Relaxed structures from a DFT study of gaseous Mg(EtCp); name: (ethylcyclopentadienyl)magnesium

They can include metastable forms and fragments. An ion may have rearranged or come apart. Learned potentials proposed many of the starting structures.

The neutral form of Mg(EtCp) (7 C, 9 H and 1 Mg atoms, doublet), relaxed in ωB97X-D3(BJ):
17
pbc="F F F"
Mg 2.439 -0.809 -0.093
C 0.598 0.001 -1.289
C 0.164 -0.229 0.047
C -0.954 -1.147 0.477
C -2.319 -0.449 0.453
C 0.898 0.655 0.887
C 1.774 1.428 0.074
C 1.589 1.024 -1.273
H 0.21 -0.503 -2.177
H -0.752 -1.524 1.493
H -0.981 -2.031 -0.183
H -2.555 -0.087 -0.56
H -2.325 0.422 1.126
H -3.124 -1.133 0.769
H 0.782 0.742 1.97
H 2.456 2.206 0.424
H 2.101 1.435 -2.144

The cation of Mg(EtCp) (7 C, 9 H and 1 Mg atoms, charge +1, singlet), relaxed in ωB97X-D3(BJ):
17
pbc="F F F"
Mg 1.426 -0.546 -0.184
C -0.015 0.683 -1.318
C -0.498 0.484 0.01
C -1.485 -0.588 0.407
C -0.713 -1.92 0.499
C 0.43 1.097 0.904
C 1.488 1.675 0.131
C 1.212 1.419 -1.247
H -0.511 0.356 -2.235
H -2.293 -0.678 -0.334
H -1.949 -0.36 1.378
H 0.079 -1.863 1.282
H -0.279 -2.193 -0.491
H -1.32 -2.793 0.785
H 0.335 1.143 1.992
H 2.308 2.284 0.515
H 1.785 1.799 -2.094

The anion of Mg(EtCp) (7 C, 9 H and 1 Mg atoms, charge -1, singlet), relaxed in ωB97X-D3(BJ):
17
pbc="F F F"
Mg 2.601 -1.021 -0.058
C 0.575 0.042 -1.297
C 0.143 -0.184 0.036
C -0.957 -1.12 0.47
C -2.345 -0.464 0.464
C 0.88 0.692 0.875
C 1.759 1.457 0.064
C 1.57 1.055 -1.28
H 0.204 -0.482 -2.181
H -0.737 -1.5 1.483
H -0.968 -2.005 -0.19
H -2.599 -0.102 -0.546
H -2.366 0.407 1.139
H -3.133 -1.169 0.786
H 0.786 0.756 1.962
H 2.473 2.204 0.418
H 2.114 1.436 -2.147
